Relaxed structures: P-4m2 Si3Ge(110) [diamond structure (100)] on P4/nmm NdOCl(001)

1 cell of Si3Ge(110) on 2 of NdOCl(001), with [001] along [110]; the film is strained by +4.2% and +3.7% in the plane and −3.6% along its normal. The learned potential PET-MAD placed the film on the substrate, for up to three pairs of terminations. DFT then relaxed up to 6 Å on each side of the interface, with the rest of the substrate held and the rest of the film rigid, and the same atoms of each slab alone.

The interface (Cl12Ge9H4Nd12O12Si27), relaxed in r2SCAN+rVV10:
76
Lattice="4.0312 4.0312 0 -4.0312 4.0312 0 0 0 60.48" pbc="T T F"
Cl -2.016 4.033 7.85
Cl 2.015 4.033 7.85
Nd 0.002 2.016 9.288
Nd 0.002 6.047 9.288
O -2.011 2.016 10.531
O -4.026 4.032 10.533
O 0.005 4.032 10.533
O -2.011 6.048 10.531
Nd -2.013 4.033 11.77
Nd 2.018 4.033 11.77
Cl 0 2.016 13.162
Cl 0 6.047 13.162
Cl -2.016 4.031 14.895
Cl 2.016 4.031 14.895
Nd 0 2.016 16.225
Nd 0 6.047 16.225
O 0 0 17.411
O -2.016 2.016 17.411
O 2.016 2.016 17.411
O 0 4.031 17.411
Nd -2.016 4.031 18.597
Nd 2.016 4.031 18.597
Cl 0 2.016 19.928
Cl 0 6.047 19.928
Cl -2.016 4.031 21.66
Cl 2.016 4.031 21.66
Nd 0.002 2.01 22.999
Nd 0.002 6.045 23.003
O -2.013 2.013 24.191
O -4.028 4.029 24.203
O 0.001 4.026 24.182
O -2.016 6.042 24.193
Nd -2.007 4.026 25.366
Nd 2.015 4.027 25.39
Cl -0.008 2.044 26.749
Cl 0 6.008 26.728
Ge 2.026 4.003 28.899
Si -0.427 3.992 29.035
Si -2.642 4.01 29.096
Si -1.795 1.977 30.396
Si -1.859 6.032 30.401
Si 0.196 1.981 31.766
Ge 0.196 6.046 31.759
Si -3.847 4.033 33.098
Si 0.143 3.992 33.077
Si -1.855 4.013 34.428
Ge 2.178 4.012 34.412
Si -1.826 2.009 35.739
Si -1.883 6.016 35.74
Ge 0.162 6.027 37.05
Si 0.161 1.997 37.065
Si -3.842 4.025 38.376
Si 0.133 4 38.378
Si -1.855 4.013 39.703
Ge 2.178 4.012 39.687
Si -1.826 2.009 41.014
Si -1.883 6.016 41.015
Si 0.161 1.997 42.34
Ge 0.162 6.027 42.325
Si -3.842 4.025 43.651
Si 0.133 4 43.653
Si -1.855 4.013 44.978
Ge 2.178 4.012 44.962
Si -1.834 2.02 46.297
Si -1.876 6.008 46.287
Si 0.17 2.002 47.606
Ge 0.152 6.034 47.621
Si 0.156 3.986 48.94
Si -3.863 4.052 48.94
Si -1.855 3.944 50.215
Ge 2.176 4.133 50.26
H -1.831 5.109 51.144
H 2.205 2.962 51.245
Si -1.889 2.06 51.579
H 0.92 6.095 52.432
H -0.694 2.06 52.469

The strained slab of P-4m2 Si3Ge(110) [diamond structure (100)] alone (Ge9H4Si27), relaxed in r2SCAN+rVV10:
40
Lattice="4.0312 4.0312 0 -4.0312 4.0312 0 0 0 38.4" pbc="T T F"
Si -0.026 2.916 7.042
Ge 1.581 4.017 8.34
Si -1.446 4.005 8.451
Si -1.95 2 9.665
Si -1.931 6.022 9.658
Si 0.076 1.918 10.991
Ge 0.074 6.071 11.044
Si 0.051 3.965 12.307
Si -3.925 4.029 12.394
Si -1.938 3.999 13.687
Ge 2.095 3.998 13.672
Si -1.909 1.996 14.998
Si -1.966 6.002 14.999
Si 0.078 1.984 16.325
Ge 0.079 6.014 16.309
Si -3.925 4.011 17.636
Si 0.05 3.987 17.637
Ge 2.095 3.998 18.947
Si -1.938 3.999 18.962
Si -1.909 1.996 20.273
Si -1.966 6.002 20.274
Si 0.078 1.984 21.6
Ge 0.079 6.014 21.584
Si -3.925 4.011 22.911
Si 0.05 3.987 22.912
Si -1.938 3.999 24.237
Ge 2.095 3.998 24.222
Si -1.959 5.994 25.547
Si -1.917 2.007 25.556
Si 0.087 1.988 26.866
Ge 0.069 6.02 26.88
Si -3.946 4.038 28.2
Si 0.073 3.973 28.2
Si -1.938 3.931 29.475
Ge 2.094 4.119 29.519
H -1.914 5.096 30.404
H 2.122 2.948 30.505
Si -1.972 2.046 30.838
H -0.777 2.047 31.728
H 0.837 6.082 31.691
